Relaxed surfaces of GaAlO3 (R32)

Miller indices refer to the conventional cell with roughly a = 4.9 Å, c = 13.4 Å. A slab's termination, or an adsorbate's site, needn't be the most stable one. Unless it was free, the lattice is the bulk crystal's, which may come from another functional.

A (0001) slab (6 Al, 6 Ga and 18 O atoms), relaxed in r2SCAN+rVV10 with the first 10 atoms held:
30
Lattice="4.8682 0 0 -2.4341 4.216 0 0 0 26.5838" pbc="T T F"
Ga 0 2.811 11.364
O 1.434 0 12.184
O -0.717 1.242 12.184
O 1.717 2.974 12.184
Ga 2.434 1.405 13.005
Al 0 0 13.542
O 3.204 0.071 14.381
O 0.894 1.405 14.381
O 3.204 2.739 14.381
Al 0 2.811 15.22
Ga 0 0 7.655
O 1.755 0.095 7.778
O 3.908 1.472 7.778
O 1.639 2.649 7.778
Ga 0 2.811 8.661
Al 2.434 1.405 8.975
O 0.782 1.451 9.975
O -1.569 2.813 9.975
O 0.786 4.168 9.975
Al 0 0 10.846
Ga 2.434 1.405 15.731
O -0.723 1.544 16.591
O 1.459 2.817 16.591
O -0.735 4.07 16.591
Ga 0 0 17.6
Al 0 2.811 17.889
O 0.743 1.405 18.777
O -1.589 2.87 18.777
O 0.846 4.157 18.777
Al 2.434 1.405 18.912

A (10-14) slab (16 Al, 16 Ga and 48 O atoms), relaxed in r2SCAN+rVV10:
80
Lattice="7.1346 0 0 0 9.7363 0 0 0 24.325" pbc="T T F"
O 3.524 3.418 6.844
O 6.58 1.585 7.029
Ga 4.748 2.254 7.359
O 4.286 0.428 7.555
O 4.772 5.683 7.596
O 0.883 4.147 7.701
O 1.151 8.951 7.766
Al 2.738 4.586 7.923
Ga 6.287 0.009 7.979
Al 2.65 0.1 8.236
Ga 6.296 4.869 8.166
O 2.345 6.477 8.316
Al 0.438 2.462 8.378
O 2.043 1.68 8.642
Ga 4.209 7.119 8.58
Al 0.781 7.437 8.637
O 5.995 7.996 8.568
O 5.797 3.183 8.763
O 6.985 5.966 9.543
O 6.775 0.972 9.562
O 3.23 4.101 9.572
O 3.324 8.733 9.564
O 0.671 3.143 10.286
O 4.313 1.634 10.421
Ga 2.552 2.468 10.351
O 4.416 6.554 10.416
O 0.786 8.059 10.377
Al 5.934 2.434 10.532
Al 6.109 7.309 10.723
Ga 2.512 7.379 10.874
Al 3.921 0.04 11.125
Ga 0.353 0.107 11.09
Ga 0.376 4.819 11.058
Al 3.883 4.872 11.064
O 5.576 4.128 11.306
O 5.602 8.96 11.33
O 2.107 0.742 11.359
O 2.086 5.647 11.362
O 6.588 1.544 12.142
O 3 3.497 12.07
O 6.699 6.413 12.183
O 3.153 8.365 12.255
O 4.066 0.779 12.963
O 0.55 4.092 12.995
O 4.045 5.61 12.966
O 0.576 8.996 13.019
Al 2.232 4.908 13.2
Ga 5.799 4.975 13.235
Al 2.269 0.004 13.261
Ga 5.777 9.687 13.267
Ga 3.64 2.511 13.451
Al 0.043 2.441 13.602
Al 0.218 7.302 13.793
O 1.737 1.685 13.909
O 5.366 3.191 13.948
O 1.84 6.502 13.904
Ga 3.6 7.336 13.974
O 5.482 8.011 14.039
O 6.302 1.097 14.782
O 2.828 3.865 14.761
O 6.512 5.84 14.763
O 2.922 8.97 14.753
O 0.355 8.051 15.562
Ga 1.943 2.251 15.745
Al 5.371 2.569 15.688
O 4.109 6.548 15.683
O 0.157 3.128 15.757
Al 5.714 7.33 15.947
O 3.808 1.609 16.009
Al 3.502 4.968 16.089
Ga 6.991 0 16.159
Ga 7 4.877 16.346
Al 3.414 9.454 16.402
O 5.001 4.083 16.559
O 5.269 9.015 16.624
O 1.38 0.815 16.729
O 1.866 5.296 16.77
Ga 1.404 7.122 16.966
O 6.707 6.453 17.296
O 2.629 8.286 17.481

A (01-12) slab (6 Al, 6 Ga and 18 O atoms), relaxed in r2SCAN+rVV10:
30
Lattice="4.8682 0 0 0 5.2157 0 0 0 23.2906" pbc="T T F"
O 0.779 0.617 7.038
O 1.694 3.172 7.054
Ga 0.137 4.085 7.418
Al 2.28 1.484 7.488
O 3.321 0.003 8
O 3.86 2.607 7.981
Ga 4.836 1.16 8.793
Al 2.448 3.742 8.774
O 1.713 1.917 9.2
O 0.787 4.462 9.255
O 3.227 3.658 10.494
O 4.151 1 10.58
Ga 2.443 1.784 10.932
Al 0.014 4.405 10.919
O 1.436 0.336 11.645
O 0.905 2.944 11.645
Al 0.014 1.482 12.372
Ga 2.443 4.103 12.359
O 4.151 4.887 12.71
O 3.227 2.229 12.797
O 0.787 1.426 14.035
O 1.713 3.97 14.091
Al 2.448 2.145 14.517
Ga 4.836 4.728 14.498
O 3.321 0.669 15.291
O 3.86 3.281 15.31
Al 2.28 4.403 15.802
Ga 0.137 1.802 15.872
O 1.694 2.716 16.236
O 0.779 0.055 16.252

A (01-15) slab (10 Al, 10 Ga and 30 O atoms), relaxed in r2SCAN+rVV10 with the first 19 atoms held:
50
Lattice="4.8682 0 0 2.4341 8.2871 0 0 0 24.8676" pbc="T T F"
O 3.328 4.712 10.733
Al 2.434 6.349 10.7
Al 2.434 3.076 10.766
O 6.585 8.122 11.192
O 5.638 3.581 11.44
Ga 2.434 0.408 11.801
Ga 4.868 5.442 11.9
O 3.868 7.069 11.851
O 3.204 2.269 12.261
O 6.585 6.016 12.509
Al 4.868 2.774 12.935
O 0.894 1.138 12.968
Al 2.434 7.788 13.002
O 4.151 4.547 13.427
O 3.204 0.007 13.675
Ga 2.434 5.121 14.036
Ga 2.434 1.867 14.135
O 1.434 3.494 14.086
O 3.204 6.981 14.496
O 2.756 2.711 6.812
O 6.5 6.02 7.185
Ga 2.513 4.366 7.45
Ga 2.298 7.667 7.576
O 0.639 1.004 7.858
O 4.186 4.984 8.038
Al 2.315 1.717 8.195
O 5.49 8.22 8.214
Al 4.855 6.554 8.593
O 1.667 3.45 8.989
O 3.199 7.131 9.233
Ga 4.829 3.974 9.518
O 3.825 2.356 9.557
Ga 4.925 0.861 9.765
O 5.664 5.873 10.035
O 1.747 1.318 10.307
O 4.153 2.402 14.736
Al 4.814 7.349 15.094
Al 4.868 4.251 15.24
O 5.776 5.84 15.21
O 1.84 0.968 15.649
O 3.221 4.659 15.9
Ga 5.022 1.663 16.21
O 5.556 3.357 16.693
O 4.292 0.066 16.79
Ga 2.683 6.5 16.86
O 4.378 7.276 17.011
Al 2.669 0.589 17.257
Al 2.306 3.828 17.328
O 2.908 2.215 17.779
O 2.147 5.364 18.128

A (01-15) slab (20 Al, 20 Ga and 60 O atoms), relaxed in r2SCAN+rVV10:
100
Lattice="4.8682 0 0 0 16.5742 0 0 0 25.2144" pbc="T T F"
O 3.993 4.962 6.898
O 0.872 8.068 7.041
O 4.531 12.303 7.266
Ga 4.781 6.646 7.39
O 3.213 16.556 7.448
O 1.883 3.558 7.637
Ga 0.088 3.697 7.769
O 3.089 6.987 7.996
Al 2.166 8.514 8.147
O 0.687 15.233 8.078
Al 2.559 5.234 8.161
Al 4.692 0.222 8.266
Al 4.718 13.701 8.29
Ga 0.06 11.051 8.415
O 4.197 2.222 8.517
O 1.664 10.226 8.522
O 0.851 5.626 8.737
O 3.137 14.069 8.936
Ga 2.337 15.772 8.853
O 3.853 9.473 9.016
Ga 2.429 2.45 9.112
O 1.329 0.987 9.161
O 3.352 4.607 9.639
O 0.737 12.748 9.66
O 1.749 8.19 9.926
O 4.055 0.074 9.982
Al 2.436 10.212 10.215
O 0.92 3.409 10.315
Al 0.09 5.08 10.333
Ga 4.86 8.64 10.3
Al 0.003 1.738 10.445
O 3.263 11.744 10.405
Al 2.356 13.359 10.367
O 4.246 6.91 10.842
O 1.647 15.085 10.801
O 3.175 2.299 11.031
O 0.792 10.31 11.072
Ga 2.499 7.362 11.434
Ga 4.795 12.415 11.407
Ga 4.825 15.678 11.403
Ga 2.482 4.054 11.514
O 1.521 5.761 11.471
O 3.818 14.044 11.559
O 3.372 9.209 11.737
O 0.767 0.979 11.905
O 4.19 4.756 12.14
O 1.643 12.94 12.166
Al 2.392 1.435 12.615
Al 0.075 6.399 12.559
O 0.98 8.126 12.607
Al 2.392 14.816 12.599
O 3.31 16.413 12.607
Al 0.075 9.852 12.655
O 1.643 3.312 13.049
O 4.19 11.495 13.075
O 0.767 15.272 13.309
O 3.372 7.043 13.477
O 3.818 2.207 13.656
O 1.521 10.49 13.743
Ga 2.482 12.198 13.7
Ga 4.825 0.573 13.811
Ga 4.795 3.836 13.808
Ga 2.499 8.89 13.78
O 0.792 5.941 14.143
O 3.175 13.952 14.184
O 1.647 1.167 14.414
O 4.246 9.342 14.372
Al 2.356 2.892 14.848
O 3.263 4.507 14.809
Al 0.003 14.513 14.769
Ga 4.86 7.611 14.914
Al 0.09 11.172 14.881
O 0.92 12.843 14.899
Al 2.436 6.039 15
O 4.055 16.177 15.233
O 1.749 8.061 15.289
O 0.737 3.504 15.555
O 3.352 11.644 15.576
Ga 2.429 13.802 16.103
O 1.329 15.264 16.053
O 3.853 6.778 16.198
O 3.137 2.183 16.278
Ga 2.337 0.48 16.361
O 0.851 10.625 16.478
O 1.664 6.025 16.692
O 4.197 14.029 16.697
Ga 0.06 5.201 16.799
Al 4.718 2.551 16.924
Al 4.692 16.03 16.949
O 0.687 1.018 17.136
Al 2.166 7.738 17.067
Al 2.559 11.018 17.053
O 3.089 9.264 17.219
Ga 0.088 12.554 17.446
O 1.883 12.693 17.577
Ga 4.781 9.606 17.825
O 3.213 16.269 17.766
O 4.531 3.949 17.948
O 0.872 8.183 18.173
O 3.993 11.289 18.316

A (0001) slab (10 Al, 10 Ga and 30 O atoms), relaxed in r2SCAN+rVV10 with the first 20 atoms held:
50
Lattice="4.8682 0 0 -2.4341 4.216 0 0 0 35.3709" pbc="T T F"
Al 0 0 13.542
O 3.204 0.071 14.381
O 0.894 1.405 14.381
O 3.204 2.739 14.381
Al 0 2.811 15.22
Ga 2.434 1.405 15.757
O -0.717 1.569 16.578
O 1.434 2.811 16.578
O -0.717 4.053 16.578
Ga 0 0 17.398
Al 0 2.811 17.935
O 3.328 0 18.774
O 0.77 1.334 18.774
O -1.664 2.882 18.774
Al 2.434 1.405 19.614
Ga 0 0 20.151
O 1.717 0.163 20.971
O 3.868 1.405 20.971
O 1.717 2.647 20.971
Ga 0 2.811 21.792
Ga 0 0 7.655
O 1.755 0.096 7.774
O 3.908 1.472 7.774
O 1.64 2.648 7.774
Ga 0 2.811 8.653
Al 2.434 1.405 8.971
O 0.782 1.45 9.969
O -1.57 2.814 9.969
O 0.787 4.168 9.969
Al 0 0 10.848
Ga 0 2.811 11.348
O -0.712 1.247 12.184
O 1.71 2.976 12.184
O -0.998 4.209 12.184
Ga 2.434 1.405 12.999
Al 2.434 1.405 22.335
O 0.766 1.472 23.169
O -1.542 2.817 23.169
O 0.777 4.143 23.169
Al 0 0 24.025
Ga 0 2.811 24.516
O 1.459 0.005 25.386
O 4.134 1.261 25.386
O 1.709 2.949 25.386
Ga 2.434 1.405 26.394
Al 0 0 26.687
O 3.278 0.06 27.571
O 0.847 1.347 27.571
O 3.177 2.809 27.571
Al 0 2.811 27.703
